Relaxed crystal structures

AgBiCdF6 (P-6), relaxed in r2SCAN+rVV10:
{"group": "P-6", "cell": {"a": 6.152, "c": 3.529}, "sites": [["Ag", "1a", 0, 0, 0], ["Bi", "1c", "1/3", "2/3", 0], ["Cd", "1f", "2/3", "1/3", 0.5], ["F", "3j", 0.4134, 0.0852, 0], ["F", "3k", 0.0889, 0.7067, 0.5]]}

Cs2TlBiF6 (Fm-3m), relaxed in r2SCAN+rVV10:
{"group": "Fm-3m", "cell": {"a": 9.708}, "sites": [["Cs", "8c", 0.25, 0.25, 0.25], ["Tl", "4b", 0.5, 0.5, 0.5], ["Bi", "4a", 0, 0, 0], ["F", "24e", 0.2314, 0, 0]]}

TlBiF4 (P4/mmm), relaxed in r2SCAN+rVV10:
{"group": "P4/mmm", "cell": {"a": 3.968, "c": 6.589}, "sites": [["Bi", "1a", 0, 0, 0], ["Tl", "1d", 0.5, 0.5, 0.5], ["F", "4i", 0, 0.5, 0.199]]}

Cs2BiF5 (P4/mmm), relaxed in r2SCAN+rVV10:
{"group": "P4/mmm", "cell": {"a": 6.693, "c": 4.515}, "sites": [["Bi", "1a", 0, 0, 0], ["Cs", "2e", 0, 0.5, 0.5], ["F", "1b", 0, 0, 0.5], ["F", "4j", 0.2354, 0.2354, 0]]}

PbBiOF3 (Pmm2), relaxed in r2SCAN+rVV10:
{"group": "Pmm2", "cell": {"a": 3.856, "b": 4.168, "c": 5.95}, "sites": [["Bi", "1a", 0, 0, 0.03], ["Pb", "1d", 0.5, 0.5, 0.499], ["O", "1c", 0.5, 0, 0.2355], ["F", "1b", 0, 0.5, 0.2311], ["F", "1c", 0.5, 0, 0.7463], ["F", "1b", 0, 0.5, 0.791]]}

TlBiF4 (R-3m), relaxed in r2SCAN+rVV10:
{"group": "R-3m", "cell": {"a": 4.122, "c": 21.999}, "sites": [["Bi", "3a", 0, 0, 0], ["Tl", "3b", 0, 0, 0.5], ["F", "6c", 0, 0, 0.1017], ["F", "6c", 0, 0, 0.355]]}

TlPbBiF6 (P3m1), relaxed in r2SCAN+rVV10:
{"group": "P3m1", "cell": {"a": 4.14, "c": 10.866}, "sites": [["Bi", "1a", 0, 0, 0], ["Tl", "1b", "1/3", "2/3", 0.3491], ["Pb", "1c", "2/3", "1/3", 0.6696], ["F", "1a", 0, 0, 0.1972], ["F", "1a", 0, 0, 0.7825], ["F", "1b", "1/3", "2/3", 0.037], ["F", "1b", "1/3", "2/3", 0.6167], ["F", "1c", "2/3", "1/3", 0.4612], ["F", "1c", "2/3", "1/3", 0.954]]}

BiClF2 (P-3m1), relaxed in r2SCAN:
{"group": "P-3m1", "cell": {"a": 4.135, "c": 5.42}, "sites": [["Bi", "1a", 0, 0, 0], ["Cl", "1b", 0, 0, 0.5], ["F", "2d", "1/3", "2/3", 0.0636]]}

BiClF2 (P-3m1), relaxed in r2SCAN+rVV10:
{"group": "P-3m1", "cell": {"a": 4.114, "c": 5.402}, "sites": [["Bi", "1a", 0, 0, 0], ["Cl", "1b", 0, 0, 0.5], ["F", "2d", "1/3", "2/3", 0.0669]]}

BiBrF2 (P-3m1), relaxed in r2SCAN+rVV10:
{"group": "P-3m1", "cell": {"a": 4.127, "c": 5.684}, "sites": [["Bi", "1a", 0, 0, 0], ["Br", "1b", 0, 0, 0.5], ["F", "2d", "1/3", "2/3", 0.0585]]}

BiF3 (P-3m1), relaxed in r2SCAN+rVV10:
{"group": "P-3m1", "cell": {"a": 4.084, "c": 4.507}, "sites": [["Bi", "1a", 0, 0, 0], ["F", "1b", 0, 0, 0.5], ["F", "2d", "1/3", "2/3", 0.1076]]}

TlBiCl2F2 (R-3m), relaxed in r2SCAN:
{"group": "R-3m", "cell": {"a": 4.181, "c": 28.442}, "sites": [["Bi", "3a", 0, 0, 0], ["Tl", "3b", 0, 0, 0.5], ["Cl", "6c", 0, 0, 0.0956], ["F", "6c", 0, 0, 0.3444]]}

Tl2BiClF4 (P4/mmm), relaxed in r2SCAN+rVV10:
{"group": "P4/mmm", "cell": {"a": 3.969, "c": 10.01}, "sites": [["Bi", "1a", 0, 0, 0], ["Tl", "2h", 0.5, 0.5, 0.3251], ["Cl", "1b", 0, 0, 0.5], ["F", "4i", 0, 0.5, 0.1307]]}

Rb2TlBiF6 (I4/m), relaxed in r2SCAN:
{"group": "I4/m", "cell": {"a": 6.643, "c": 9.803}, "sites": [["Rb", "4d", 0, 0.5, 0.25], ["Tl", "2b", 0, 0, 0.5], ["Bi", "2a", 0, 0, 0], ["F", "4e", 0, 0, 0.2307], ["F", "8h", 0.3107, 0.1389, 0]]}

Cs2TlBiF6 (I4/m), relaxed in r2SCAN+rVV10:
{"group": "I4/m", "cell": {"a": 6.728, "c": 9.887}, "sites": [["Cs", "4d", 0, 0.5, 0.25], ["Tl", "2b", 0, 0, 0.5], ["Bi", "2a", 0, 0, 0], ["F", "4e", 0, 0, 0.229], ["F", "8h", 0.2939, 0.1614, 0]]}

Cs2TlBiF6 (I4/m), relaxed in r2SCAN:
{"group": "I4/m", "cell": {"a": 6.805, "c": 9.937}, "sites": [["Cs", "4d", 0, 0.5, 0.25], ["Tl", "2b", 0, 0, 0.5], ["Bi", "2a", 0, 0, 0], ["F", "4e", 0, 0, 0.2282], ["F", "8h", 0.2901, 0.1626, 0]]}
